Relaxed crystal structures

Ta2NbC2 (R-3m), relaxed in PBEsol:
{"group": "R-3m", "cell": {"a": 3.127, "c": 22.281}, "sites": [["Nb", "3a", 0, 0, 0], ["Ta", "6c", 0, 0, 0.221], ["C", "6c", 0, 0, 0.3928]]}
